Relaxed structures from a DFT study of a Si dangling bond (backed by two N and one O) near the interface of Si4O5N2 on Si(001)

They can include metastable forms and reference structures, such as a clean host or a free molecule. Learned potentials proposed many of the starting structures, and made any amorphous part.

A periodic cell (H5N22O54Si154, charge -1), relaxed in r2SCAN:
235
Lattice="11.5491 0 0 0 11.5491 0 -0.5436 -0.5228 28.8671" pbc="T T T"
O 10.902 7.271 0.15
O 0.391 11.347 0.291
O 3.3 11.318 0.315
Si 10.294 11.416 0.476
Si 2.214 3.536 0.625
Si 9.286 3.834 0.556
O 5.135 6.017 0.579
Si 4.569 7.532 0.638
Si 4.947 11.249 0.59
Si 5.194 3.266 0.778
Si 9.457 7.433 0.984
Si 2.268 7.581 0.998
Si 1.842 11.345 1.108
Si 9.559 1.783 1.801
O 5.541 8.062 1.838
Si 9.548 9.569 1.939
Si 5.459 5.215 2.013
Si 1.799 5.512 2.001
Si 5.485 1.452 2.111
Si 1.842 1.821 2.222
Si 9.365 5.506 2.219
Si 5.532 9.661 2.263
Si 1.815 9.415 2.366
Si 7.579 1.714 3.252
Si 11.354 1.855 3.4
Si 11.401 5.548 3.407
Si 7.376 5.595 3.406
Si 7.613 9.645 3.374
Si 3.647 5.552 3.494
Si 11.333 9.449 3.499
Si 3.702 1.718 3.618
Si 3.688 9.565 3.725
Si 7.492 3.643 4.729
Si 7.492 7.603 4.695
Si 7.58 -0.073 4.808
Si 11.352 7.49 4.798
Si 11.361 11.443 4.773
Si 3.697 3.68 4.908
Si 11.376 3.699 4.851
Si 3.698 7.509 4.863
Si 3.641 11.444 5.043
Si 9.404 7.527 6.129
Si 9.475 -0.109 6.186
Si 1.743 3.68 6.232
Si 5.641 3.669 6.214
Si 9.413 3.698 6.159
Si 1.732 7.531 6.178
Si 5.637 7.554 6.181
Si 1.665 11.433 6.246
Si 5.657 11.423 6.217
Si 9.418 5.628 7.541
Si 1.706 9.473 7.531
Si 9.443 9.475 7.507
Si 1.721 1.778 7.611
Si 5.625 1.764 7.594
Si 9.453 1.79 7.569
Si 1.743 5.628 7.576
Si 5.648 5.626 7.554
Si 5.616 9.48 7.551
Si 3.677 1.753 8.923
Si 7.536 1.76 8.947
Si 3.696 5.636 8.918
Si 11.354 5.633 8.932
Si 3.646 9.498 8.871
Si 7.537 9.491 8.912
Si 11.357 9.486 8.906
Si 11.363 1.779 8.962
Si 7.534 5.632 8.956
Si -0.174 -0.16 10.32
Si 3.659 -0.167 10.29
Si 7.524 -0.157 10.328
Si -0.174 3.696 10.303
Si 3.684 3.679 10.265
Si 7.524 3.683 10.285
Si -0.173 7.592 10.282
Si 3.659 7.602 10.258
Si 7.532 7.588 10.29
Si 9.439 3.644 11.634
Si 1.774 3.661 11.647
Si 5.596 3.688 11.637
Si 9.463 7.62 11.643
Si 5.58 7.671 11.619
Si 1.766 -0.167 11.699
Si 5.564 -0.154 11.673
Si 9.456 -0.15 11.695
Si 1.751 7.568 11.668
Si 9.479 5.623 12.849
Si 5.528 5.702 12.852
Si 5.564 1.765 13.034
Si 1.758 5.592 12.974
Si 1.755 1.759 13.078
Si 9.447 1.759 13.08
Si 1.809 9.471 13.102
Si 5.617 9.533 13.13
Si 9.449 9.508 13.102
Si 7.508 5.785 14.041
Si -0.215 5.45 14.257
Si 3.693 5.674 14.328
Si 7.477 1.726 14.406
Si -0.147 9.439 14.426
Si -0.171 1.709 14.464
Si 3.68 1.816 14.467
Si 7.552 9.645 14.546
Si 3.72 9.479 14.558
Si 7.318 3.872 15.285
Si -0.129 7.374 15.542
Si 7.516 7.552 15.595
Si -0.27 3.626 15.84
Si 3.609 3.814 15.779
Si -0.144 -0.226 15.857
Si 3.764 -0.085 15.867
Si 3.731 7.479 15.887
Si 7.609 0.004 16.112
Si 9.054 3.857 16.749
Si 5.631 4.436 16.83
Si 9.473 7.083 16.778
Si 1.68 6.896 16.95
Si 5.775 6.793 16.964
Si 1.791 0.189 17.097
H 1.755 1.687 17.066
Si 1.684 4.388 17.087
Si 5.572 -0.009 17.43
N 9.28 5.427 17.419
Si 9.699 -0.007 17.5
O 8.279 2.721 17.72
O 1.386 7.873 18.244
O 5.305 10.129 18.29
O 6.078 3.941 18.358
N 9.752 7.647 18.41
O 10.291 1.149 18.538
O 6.281 6.978 18.515
O 9.465 10.259 18.469
N 5.64 1.327 18.56
Si 6.91 2.563 18.636
O 1.9 3.738 18.569
Si 9.694 6.018 18.953
Si 9.364 8.951 19.418
Si 1.889 -0.023 19.456
O 11.133 5.471 19.458
O 3.407 8.679 19.636
Si 1.797 8.399 19.716
Si 4.417 9.956 19.668
N 3.567 -0.099 19.84
Si 7.126 7.067 19.901
Si 4.524 1.346 20.041
Si 10.925 1.36 20.044
N 1.099 1.508 19.996
N 7.783 8.673 20.018
O 7.578 2.305 20.076
Si 1.992 3.081 20.07
N 8.479 5.932 20.128
N 1.167 10.009 20.07
N 3.55 2.655 20.553
O 1.334 7.129 20.695
O 7.552 -0.3 20.812
Si 0.446 5.715 20.822
O 10.343 9.046 20.758
O 10.605 0.03 20.904
O 10.248 2.565 20.895
H 6.135 6.835 20.949
O 5.423 9.685 20.899
O 1.344 4.339 20.992
Si 7.03 9.753 21.102
Si 7.137 1.226 21.236
Si -0.133 10.212 21.178
N 5.493 1.378 21.449
Si 9.013 5.64 21.73
N 10.743 5.88 22.025
Si 4.603 2.82 22.224
O 8.661 4.148 22.229
Si 9.344 2.689 22.259
O 8.148 1.616 22.439
O 8.094 6.676 22.571
O 7.372 9.268 22.624
O 0.471 10.35 22.681
Si 7.239 7.812 23.322
O 5.647 7.446 23.36
O 3.81 1.947 23.479
O 10.271 2.472 23.56
H 1.311 4.783 23.688
Si 10.954 6.152 23.712
O 10.777 7.736 24.065
Si 1.004 10.863 24.149
O 2.522 -0.148 24.285
H 6.984 4.455 24.256
N 0.853 5.449 24.298
O 3.218 8.08 24.326
O 9.652 5.52 24.468
O 0.076 0.532 24.662
Si 4.702 7.508 24.67
Si 3.583 1.015 24.755
Si 10.51 1.659 24.931
N 7.836 7.736 24.927
N 7.096 4.942 25.139
N 0.868 9.458 25.122
O 4.913 0.252 25.34
Si 8.375 6.066 25.305
Si 10.894 8.741 25.335
O 4.589 6.029 25.364
O 9.782 9.905 25.432
Si 2.187 8.479 25.534
O 9.205 0.917 25.554
N 5.372 8.612 25.812
Si 1.347 5.524 25.946
O 3.051 1.902 26.044
O 10.984 2.763 26
Si 7.054 8.823 26.028
N 7.267 10.543 26.007
Si 5.721 5.133 26.137
O 1.815 7.05 26.214
Si 8.891 11.021 26.214
O 2.462 4.428 26.367
Si 5.905 -0.082 26.585
O 10.868 7.896 26.713
O 2.943 9.352 26.656
N 5.09 3.657 26.759
Si 3.398 3.225 26.935
N 8.856 6.129 26.936
N 0.004 5.241 27
Si 4.446 9.098 27.154
O 6.476 1.288 27.251
Si -0.4 3.607 27.351
O 6.281 6.007 27.406
Si 10.447 6.49 27.41
O 7.441 8.367 27.549
N 5.083 10.548 27.845
O 9.222 11.033 27.813
Si 6.077 2.739 27.879
Si 7.61 6.776 27.93
O 0.707 2.807 28.203
O 4.391 7.896 28.222
O 9.897 3.614 28.343
O 7.434 3.419 28.444
H 1.196 7.306 28.515
N 3.191 2.941 28.675

A periodic cell (H5N22O54Si154, charge +1), relaxed in r2SCAN:
235
Lattice="11.5491 0 0 0 11.5491 0 -0.5436 -0.5228 28.8671" pbc="T T T"
O 10.911 7.311 0.17
O 3.298 11.325 0.303
O 0.391 11.355 0.282
Si 10.297 11.426 0.489
Si 9.289 3.848 0.567
O 5.138 6.027 0.573
Si 4.565 7.541 0.637
Si 4.94 11.263 0.61
Si 2.198 3.554 0.651
Si 5.197 3.284 0.813
Si 9.465 7.458 1.012
Si 2.268 7.588 1.008
Si 1.841 11.351 1.106
Si 9.557 1.793 1.805
O 5.566 8.08 1.804
Si 5.465 5.241 2.021
Si 1.791 5.524 2.014
Si 9.548 9.591 1.958
Si 5.484 1.46 2.125
Si 1.836 1.823 2.226
Si 9.368 5.519 2.225
Si 5.536 9.667 2.268
Si 1.813 9.425 2.368
Si 7.581 1.719 3.258
Si 11.351 1.858 3.406
Si 7.379 5.605 3.412
Si 11.399 5.555 3.42
Si 7.611 9.655 3.385
Si 3.647 5.558 3.497
Si 11.336 9.456 3.508
Si 3.695 1.722 3.624
Si 3.689 9.563 3.723
Si 7.491 3.648 4.729
Si 7.492 7.609 4.7
Si 7.579 -0.067 4.816
Si 11.351 7.496 4.804
Si 11.36 11.446 4.779
Si 3.697 3.684 4.909
Si 11.375 3.701 4.854
Si 3.697 7.512 4.865
Si 3.642 11.442 5.043
Si 9.403 7.528 6.131
Si 9.474 -0.11 6.189
Si 1.743 3.679 6.232
Si 5.64 3.668 6.213
Si 9.41 3.697 6.159
Si 1.732 7.53 6.179
Si 5.636 7.553 6.182
Si 1.667 11.431 6.247
Si 5.655 11.422 6.22
Si 9.416 5.625 7.538
Si 1.706 9.47 7.53
Si 9.441 9.473 7.507
Si 1.722 1.776 7.608
Si 5.623 1.762 7.593
Si 9.451 1.789 7.568
Si 1.742 5.624 7.574
Si 5.647 5.622 7.551
Si 5.615 9.477 7.551
Si 3.677 1.748 8.919
Si 7.535 1.754 8.944
Si 3.696 5.628 8.914
Si 11.352 5.626 8.925
Si 3.645 9.49 8.868
Si 7.537 9.483 8.91
Si 11.355 9.479 8.901
Si 11.363 1.774 8.956
Si 7.532 5.624 8.95
Si -0.177 -0.168 10.31
Si 3.657 -0.174 10.282
Si 7.524 -0.166 10.321
Si -0.177 3.688 10.295
Si 3.683 3.671 10.259
Si 7.522 3.675 10.279
Si -0.175 7.581 10.273
Si 3.659 7.591 10.252
Si 7.532 7.577 10.284
Si 9.438 3.634 11.625
Si 1.77 3.651 11.636
Si 5.596 3.679 11.63
Si 9.464 7.599 11.635
Si 5.581 7.654 11.61
Si 1.762 -0.179 11.686
Si 5.563 -0.168 11.662
Si 9.456 -0.164 11.686
Si 1.747 7.553 11.655
Si 9.482 5.605 12.849
Si 5.534 5.688 12.849
Si 5.562 1.75 13.018
Si 1.754 5.579 12.963
Si 1.746 1.746 13.06
Si 9.445 1.747 13.067
Si 1.803 9.455 13.082
Si 5.614 9.517 13.114
Si 9.451 9.489 13.085
Si 7.512 5.766 14.043
Si -0.21 5.428 14.256
Si 3.69 5.665 14.312
Si 7.475 1.713 14.389
Si 3.673 1.806 14.439
Si -0.146 9.409 14.41
Si -0.176 1.697 14.452
Si 3.713 9.447 14.532
Si 7.553 9.612 14.522
Si 7.325 3.849 15.288
Si -0.123 7.351 15.539
Si 7.526 7.536 15.597
Si -0.167 -0.25 15.829
Si 3.742 -0.108 15.822
Si -0.259 3.6 15.846
Si 3.607 3.797 15.753
Si 3.731 7.463 15.88
Si 7.62 -0.028 16.073
Si 9.067 3.846 16.744
Si 5.617 4.431 16.802
Si 9.484 7.067 16.776
Si 5.774 6.782 16.95
Si 1.686 6.87 16.942
Si 1.768 0.172 17.052
H 1.745 1.67 17.086
Si 1.706 4.363 17.08
Si 5.571 -0.07 17.33
N 9.283 5.411 17.422
Si 9.687 -0.048 17.479
O 8.293 2.734 17.77
O 1.379 7.834 18.251
O 5.302 10.108 18.261
O 6.021 3.921 18.361
N 9.768 7.62 18.422
O 10.259 1.119 18.533
N 5.641 1.307 18.494
O 6.264 6.951 18.517
O 9.466 10.236 18.48
Si 6.903 2.584 18.606
O 2.003 3.697 18.583
Si 9.694 5.991 18.953
Si 1.837 -0.071 19.39
Si 9.37 8.923 19.417
O 11.126 5.427 19.478
O 3.396 8.653 19.64
Si 4.412 9.912 19.623
Si 1.783 8.363 19.712
N 3.541 -0.122 19.783
Si 4.546 1.258 19.838
Si 7.124 7.038 19.888
Si 10.868 1.324 20.036
N 1.056 1.48 19.993
N 7.779 8.648 20.009
O 7.448 2.315 20.105
Si 1.871 3.05 20.055
N 8.475 5.906 20.13
N 1.154 9.983 20.064
N 3.47 2.537 20.631
O 1.333 7.098 20.708
O 7.552 -0.322 20.798
Si 0.421 5.705 20.841
O 10.336 9.021 20.773
O 10.575 0.001 20.906
O 10.181 2.526 20.891
H 6.134 6.815 20.943
O 5.413 9.712 20.872
O 1.315 4.294 21.008
Si 7.024 9.715 21.086
Si 7.162 1.178 21.227
Si -0.144 10.191 21.179
N 5.454 1.243 21.399
Si 9.001 5.643 21.739
N 10.73 5.865 22.044
Si 4.204 2.08 22.071
O 8.619 4.146 22.235
Si 9.313 2.693 22.274
O 8.083 1.63 22.459
O 8.085 6.688 22.562
O 7.349 9.271 22.617
O 0.494 10.388 22.664
Si 7.234 7.816 23.332
O 5.643 7.443 23.358
O 3.84 2.083 23.595
O 10.242 2.474 23.562
Si 10.948 6.169 23.733
H 1.107 4.614 23.81
O 10.805 7.754 24.076
Si 0.99 10.898 24.141
O 2.519 -0.042 24.219
N 0.852 5.46 24.304
O 3.228 8.101 24.313
H 7.117 4.351 24.373
O 9.633 5.539 24.464
O 0.086 0.579 24.652
Si 4.706 7.524 24.678
Si 3.548 1.015 24.904
N 7.834 7.754 24.93
Si 10.506 1.689 24.954
N 0.882 9.502 25.109
N 7.107 4.961 25.177
Si 8.382 6.094 25.337
Si 10.906 8.771 25.347
O 4.91 0.289 25.36
O 4.599 6.036 25.357
O 9.792 9.934 25.419
Si 2.198 8.511 25.52
O 9.211 0.937 25.57
N 5.374 8.633 25.809
O 10.996 2.813 25.987
Si 1.341 5.557 25.963
Si 7.054 8.843 26.037
N 7.268 10.567 26
O 3.01 1.956 26.089
Si 5.725 5.157 26.167
O 1.806 7.088 26.188
Si 8.897 11.034 26.229
O 2.467 4.467 26.372
Si 5.923 -0.071 26.626
O 2.957 9.406 26.618
O 10.885 7.934 26.723
N 5.085 3.676 26.77
Si 3.392 3.291 27.005
N 0.006 5.275 27.018
N 8.87 6.176 26.955
O 6.474 1.316 27.25
Si 4.444 9.114 27.159
Si -0.395 3.637 27.365
O 6.288 6.051 27.41
Si 10.46 6.532 27.437
O 7.442 8.399 27.555
O 9.219 11.034 27.819
Si 6.075 2.76 27.912
N 5.083 10.562 27.85
Si 7.619 6.812 27.959
O 0.727 2.836 28.191
O 4.349 7.897 28.196
O 9.893 3.619 28.337
O 7.437 3.445 28.447
H 1.21 7.308 28.517
N 3.189 2.975 28.71

A periodic cell (H5N22O54Si154, net moment 1 μB), relaxed in r2SCAN:
235
Lattice="11.5491 0 0 0 11.5491 0 -0.5436 -0.5228 28.8671" pbc="T T T"
O 10.918 7.3 0.16
O 0.4 11.348 0.297
O 3.308 11.32 0.322
Si 10.305 11.417 0.496
Si 2.198 3.556 0.649
Si 9.301 3.843 0.564
O 5.151 6.021 0.589
Si 4.95 11.248 0.625
Si 4.574 7.532 0.65
Si 5.197 3.28 0.821
Si 9.474 7.447 1.002
Si 2.274 7.585 1.011
Si 1.85 11.348 1.118
Si 9.564 1.788 1.807
O 5.558 8.068 1.835
Si 5.472 5.232 2.034
Si 1.794 5.522 2.018
Si 9.553 9.579 1.958
Si 5.487 1.455 2.132
Si 1.84 1.825 2.228
Si 9.38 5.514 2.225
Si 5.536 9.659 2.286
Si 1.819 9.419 2.375
Si 7.585 1.718 3.26
Si 11.355 1.856 3.408
Si 7.39 5.602 3.414
Si 11.404 5.555 3.425
Si 7.618 9.649 3.389
Si 3.649 5.556 3.503
Si 11.339 9.452 3.511
Si 3.698 1.721 3.628
Si 3.689 9.561 3.737
Si 7.496 3.647 4.732
Si 7.497 7.606 4.703
Si 7.582 -0.068 4.816
Si 11.354 7.495 4.81
Si 11.362 11.445 4.781
Si 3.698 3.683 4.913
Si 11.378 3.7 4.857
Si 3.697 7.509 4.872
Si 3.64 11.444 5.049
Si 9.406 7.529 6.135
Si 9.476 -0.109 6.191
Si 1.745 3.68 6.235
Si 5.643 3.67 6.214
Si 9.414 3.697 6.162
Si 1.733 7.531 6.185
Si 5.639 7.553 6.183
Si 5.657 11.424 6.219
Si 1.666 11.433 6.252
Si 9.417 5.626 7.54
Si 1.706 9.472 7.534
Si 9.442 9.476 7.509
Si 1.722 1.778 7.612
Si 5.624 1.764 7.592
Si 9.453 1.79 7.57
Si 1.742 5.625 7.577
Si 5.647 5.624 7.552
Si 5.615 9.479 7.55
Si 3.677 1.752 8.921
Si 7.534 1.758 8.944
Si 3.696 5.631 8.915
Si 7.532 5.628 8.95
Si 11.352 5.629 8.926
Si 3.646 9.494 8.87
Si 7.535 9.488 8.909
Si 11.355 9.483 8.903
Si 11.362 1.778 8.959
Si -0.178 -0.163 10.312
Si 3.657 -0.169 10.284
Si 7.521 -0.161 10.32
Si -0.178 3.694 10.296
Si 3.682 3.676 10.261
Si 7.519 3.68 10.278
Si -0.177 7.585 10.273
Si 3.658 7.595 10.253
Si 7.529 7.582 10.281
Si 9.434 3.643 11.621
Si 1.768 3.658 11.637
Si 5.594 3.685 11.631
Si 9.46 7.607 11.63
Si 5.58 7.66 11.61
Si 1.761 -0.172 11.688
Si 5.562 -0.161 11.663
Si 9.453 -0.156 11.684
Si 1.745 7.56 11.655
Si 9.475 5.614 12.843
Si 5.532 5.696 12.849
Si 5.559 1.758 13.019
Si 1.751 5.587 12.964
Si 1.743 1.754 13.062
Si 9.439 1.758 13.06
Si 1.8 9.462 13.082
Si 5.612 9.523 13.113
Si 9.446 9.495 13.078
Si 7.51 5.774 14.044
Si -0.219 5.44 14.25
Si 3.689 5.673 14.312
Si -0.187 1.707 14.445
Si 7.475 1.723 14.387
Si 3.67 1.811 14.442
Si -0.155 9.421 14.403
Si 3.709 9.46 14.531
Si 7.551 9.624 14.518
Si 7.32 3.858 15.289
Si -0.132 7.364 15.53
Si 7.522 7.547 15.593
Si -0.183 -0.237 15.819
Si 3.734 -0.102 15.824
Si -0.273 3.614 15.835
Si 3.604 3.808 15.752
Si 3.728 7.473 15.877
Si 7.615 -0.018 16.065
Si 9.058 3.857 16.752
Si 5.616 4.443 16.805
Si 9.479 7.083 16.778
Si 1.677 6.881 16.932
Si 1.75 0.174 17.04
H 1.732 1.673 17.048
Si 5.773 6.796 16.953
Si 1.69 4.374 17.065
Si 5.574 -0.047 17.326
N 9.278 5.427 17.415
Si 9.676 -0.041 17.48
O 8.294 2.755 17.781
O 1.365 7.846 18.234
O 5.34 10.113 18.232
N 5.644 1.335 18.446
O 6.034 3.949 18.352
N 9.762 7.633 18.418
O 10.238 1.119 18.533
O 6.275 6.972 18.512
O 9.463 10.235 18.468
Si 6.895 2.594 18.614
O 1.954 3.711 18.552
Si 9.691 6.005 18.951
Si 1.838 -0.054 19.38
Si 9.374 8.934 19.425
O 11.124 5.441 19.461
O 3.403 8.665 19.585
Si 4.415 9.936 19.582
N 3.548 -0.106 19.671
Si 1.794 8.373 19.695
Si 4.532 1.321 19.812
Si 7.127 7.058 19.892
Si 10.858 1.323 20.038
N 1.037 1.485 19.962
Si 1.908 3.04 20.031
N 7.786 8.663 20.019
O 7.407 2.318 20.116
N 8.476 5.92 20.128
N 1.168 9.988 20.057
N 3.482 2.543 20.556
O 1.344 7.1 20.684
O 7.543 -0.301 20.815
Si 0.435 5.699 20.82
O 10.355 9.023 20.769
O 5.404 9.699 20.838
O 10.585 -0.006 20.909
O 10.142 2.507 20.892
H 6.134 6.828 20.942
O 1.315 4.293 20.978
Si 7.01 9.742 21.081
Si 7.047 1.189 21.247
Si -0.121 10.195 21.182
N 5.364 1.189 21.361
Si 9.008 5.644 21.734
N 10.742 5.869 22.031
Si 3.873 1.658 22.098
O 8.62 4.155 22.232
Si 9.256 2.674 22.266
O 8.004 1.649 22.465
O 8.098 6.696 22.562
O 7.325 9.274 22.614
O 0.522 10.38 22.669
Si 7.234 7.819 23.326
O 5.647 7.43 23.37
O 10.189 2.449 23.556
O 4.004 2.076 23.681
H 1.228 4.7 23.746
Si 10.961 6.166 23.718
O 10.811 7.752 24.069
Si 1.017 10.904 24.148
O 2.531 -0.044 24.303
H 7.08 4.382 24.338
N 0.863 5.462 24.304
O 3.236 8.097 24.331
O 9.649 5.54 24.462
O 0.073 0.567 24.638
Si 4.713 7.515 24.689
Si 3.595 1.04 24.913
Si 10.496 1.677 24.94
N 7.841 7.752 24.926
N 0.891 9.499 25.117
N 7.113 4.954 25.17
Si 8.387 6.089 25.322
Si 10.917 8.766 25.338
O 4.911 0.251 25.428
O 4.603 6.03 25.374
O 9.798 9.925 25.425
Si 2.204 8.509 25.536
O 9.215 0.929 25.594
N 5.383 8.62 25.825
O 11 2.801 25.975
Si 1.353 5.552 25.959
Si 7.064 8.834 26.04
N 7.279 10.556 26.024
O 3.031 1.939 26.137
Si 5.734 5.146 26.167
O 1.814 7.082 26.204
Si 8.907 11.023 26.237
O 2.477 4.465 26.385
O 2.965 9.386 26.65
Si 5.936 -0.084 26.657
O 10.889 7.925 26.716
N 5.097 3.672 26.79
N 8.875 6.161 26.946
Si 3.402 3.283 27.008
N 0.011 5.265 27.008
Si 4.456 9.102 27.174
O 6.491 1.299 27.297
Si -0.392 3.626 27.348
O 6.297 6.034 27.418
Si 10.465 6.521 27.423
O 7.456 8.384 27.558
O 9.233 11.019 27.83
Si 6.081 2.754 27.924
N 5.106 10.536 27.886
Si 7.629 6.796 27.95
O 0.724 2.833 28.195
O 4.371 7.886 28.218
O 9.894 3.606 28.323
O 7.436 3.446 28.471
H 1.215 7.308 28.522
N 3.192 2.985 28.725

A periodic cell (H5N22O54Si154, net moment 1 μB), relaxed in r2SCAN:
235
Lattice="11.5491 0 0 0 11.5491 0 -0.5436 -0.5228 28.8671" pbc="T T T"
O 10.91 7.29 0.163
O 3.3 11.323 0.306
O 0.393 11.352 0.284
Si 10.297 11.422 0.481
Si 2.209 3.544 0.635
Si 9.288 3.841 0.56
O 5.138 6.023 0.574
Si 4.57 7.537 0.636
Si 4.946 11.257 0.595
Si 5.196 3.274 0.791
Si 9.463 7.447 0.999
Si 2.271 7.585 1.002
Si 1.844 11.349 1.105
Si 9.56 1.788 1.802
O 5.556 8.071 1.82
Si 9.55 9.582 1.948
Si 5.463 5.226 2.014
Si 1.798 5.518 2.005
Si 5.486 1.456 2.116
Si 1.841 1.822 2.222
Si 9.368 5.513 2.221
Si 5.536 9.665 2.262
Si 1.816 9.421 2.365
Si 7.582 1.717 3.253
Si 11.354 1.857 3.401
Si 7.378 5.599 3.407
Si 11.402 5.552 3.411
Si 7.614 9.651 3.378
Si 3.649 5.556 3.494
Si 11.337 9.454 3.502
Si 3.701 1.72 3.619
Si 3.691 9.565 3.721
Si 7.493 3.646 4.728
Si 7.493 7.606 4.696
Si 7.581 -0.069 4.811
Si 11.354 7.494 4.799
Si 11.362 11.445 4.775
Si 3.699 3.682 4.907
Si 11.377 3.701 4.851
Si 3.699 7.512 4.862
Si 3.643 11.443 5.042
Si 9.405 7.528 6.128
Si 9.476 -0.109 6.187
Si 1.745 3.68 6.231
Si 5.642 3.669 6.213
Si 9.413 3.698 6.158
Si 1.734 7.531 6.177
Si 5.638 7.554 6.18
Si 1.668 11.433 6.245
Si 5.657 11.423 6.218
Si 9.418 5.627 7.539
Si 1.707 9.473 7.529
Si 9.444 9.475 7.506
Si 1.723 1.778 7.609
Si 5.625 1.764 7.592
Si 9.454 1.79 7.568
Si 1.744 5.627 7.574
Si 5.649 5.625 7.552
Si 5.617 9.479 7.55
Si 3.678 1.751 8.921
Si 7.537 1.758 8.945
Si 3.697 5.632 8.916
Si 11.354 5.631 8.928
Si 3.647 9.495 8.868
Si 7.538 9.488 8.91
Si 11.357 9.483 8.902
Si 11.364 1.777 8.959
Si 7.534 5.629 8.953
Si -0.174 -0.164 10.315
Si 3.659 -0.17 10.286
Si 7.525 -0.161 10.324
Si -0.174 3.693 10.299
Si 3.685 3.676 10.261
Si 7.524 3.679 10.282
Si -0.173 7.588 10.278
Si 3.66 7.598 10.255
Si 7.533 7.583 10.286
Si 9.439 3.64 11.629
Si 1.773 3.656 11.641
Si 5.597 3.684 11.633
Si 9.465 7.611 11.639
Si 5.581 7.664 11.614
Si 1.765 -0.173 11.693
Si 5.565 -0.161 11.668
Si 9.457 -0.157 11.691
Si 1.75 7.561 11.662
Si 9.482 5.615 12.849
Si 5.531 5.697 12.849
Si 5.564 1.757 13.026
Si 1.757 5.586 12.968
Si 1.752 1.753 13.069
Si 9.447 1.754 13.074
Si 1.808 9.464 13.093
Si 5.617 9.526 13.122
Si 9.451 9.499 13.095
Si 7.51 5.778 14.04
Si -0.212 5.439 14.257
Si 3.693 5.67 14.32
Si 7.477 1.72 14.399
Si -0.145 9.424 14.419
Si -0.172 1.703 14.458
Si 3.678 1.81 14.454
Si 3.718 9.464 14.546
Si 7.553 9.631 14.537
Si 7.322 3.863 15.284
Si -0.125 7.362 15.541
Si 7.522 7.544 15.597
Si -0.154 -0.237 15.844
Si 3.755 -0.097 15.848
Si -0.264 3.613 15.843
Si 3.609 3.806 15.765
Si 3.732 7.471 15.884
Si 7.614 -0.009 16.096
Si 9.06 3.851 16.744
Si 5.626 4.433 16.816
Si 9.479 7.074 16.777
Si 1.683 6.882 16.947
Si 5.775 6.787 16.957
Si 1.781 0.179 17.077
H 1.752 1.677 17.078
Si 1.697 4.374 17.084
Si 5.57 -0.039 17.388
N 9.282 5.417 17.422
Si 9.694 -0.025 17.49
O 8.281 2.72 17.733
O 1.382 7.851 18.249
O 5.306 10.115 18.278
O 6.051 3.927 18.359
N 9.761 7.633 18.416
O 10.279 1.137 18.536
N 5.635 1.313 18.54
O 6.274 6.964 18.517
O 9.469 10.249 18.475
Si 6.907 2.567 18.619
O 1.96 3.718 18.575
Si 9.697 6.004 18.954
Si 1.867 -0.049 19.426
Si 9.369 8.938 19.417
O 11.132 5.447 19.469
O 3.403 8.662 19.637
Si 4.415 9.931 19.647
Si 1.792 8.379 19.715
N 3.557 -0.116 19.813
Si 7.129 7.055 19.893
Si 4.534 1.297 19.951
Si 10.904 1.345 20.039
N 1.085 1.495 19.993
N 7.783 8.663 20.013
O 7.532 2.309 20.082
Si 1.942 3.063 20.064
N 8.48 5.92 20.13
N 1.163 9.994 20.068
N 3.518 2.592 20.59
O 1.336 7.112 20.703
O 7.543 -0.307 20.808
Si 0.438 5.708 20.832
O 10.34 9.034 20.765
O 10.595 0.017 20.902
O 10.224 2.549 20.894
H 6.139 6.826 20.945
O 5.418 9.693 20.888
O 1.337 4.316 21.001
Si 7.027 9.736 21.095
Si 7.15 1.21 21.229
Si -0.137 10.201 21.178
N 5.478 1.339 21.421
Si 9.01 5.642 21.734
N 10.739 5.869 22.035
Si 4.438 2.547 22.118
O 8.641 4.147 22.231
Si 9.334 2.692 22.265
O 8.119 1.627 22.447
O 8.092 6.681 22.567
O 7.363 9.269 22.621
O 0.48 10.366 22.674
Si 7.24 7.814 23.327
O 5.648 7.441 23.357
O 3.812 2.012 23.529
O 10.26 2.475 23.561
Si 10.953 6.158 23.723
H 1.188 4.667 23.755
O 10.793 7.741 24.074
Si 1 10.879 24.144
O 2.522 -0.103 24.251
H 7.074 4.388 24.323
N 0.855 5.452 24.3
O 3.226 8.089 24.317
O 9.643 5.527 24.465
O 0.083 0.554 24.656
Si 4.707 7.516 24.672
Si 3.569 1.018 24.81
Si 10.511 1.673 24.942
N 7.836 7.744 24.928
N 0.877 9.478 25.114
N 7.108 4.95 25.163
O 4.917 0.275 25.337
Si 8.382 6.081 25.323
Si 10.903 8.755 25.343
O 4.599 6.03 25.355
O 9.788 9.918 25.426
Si 2.194 8.493 25.524
O 9.21 0.927 25.56
N 5.375 8.622 25.808
O 10.993 2.788 25.992
Si 1.346 5.538 25.953
Si 7.056 8.834 26.031
N 7.268 10.556 25.999
O 3.038 1.927 26.056
Si 5.726 5.145 26.153
O 1.812 7.066 26.196
Si 8.895 11.027 26.22
O 2.465 4.443 26.365
Si 5.912 -0.074 26.596
O 2.951 9.375 26.636
O 10.881 7.916 26.721
N 5.089 3.666 26.761
N 8.867 6.155 26.947
Si 3.397 3.252 26.963
N 0.008 5.257 27.011
O 6.476 1.303 27.244
Si 4.446 9.107 27.155
Si -0.397 3.621 27.357
O 6.288 6.031 27.406
Si 10.458 6.511 27.426
O 7.444 8.385 27.551
N 5.083 10.558 27.841
O 9.221 11.035 27.815
Si 6.078 2.748 27.892
Si 7.618 6.797 27.945
O 0.715 2.819 28.198
O 4.375 7.897 28.208
O 9.894 3.617 28.336
O 7.436 3.431 28.445
H 1.207 7.308 28.514
N 3.191 2.955 28.686
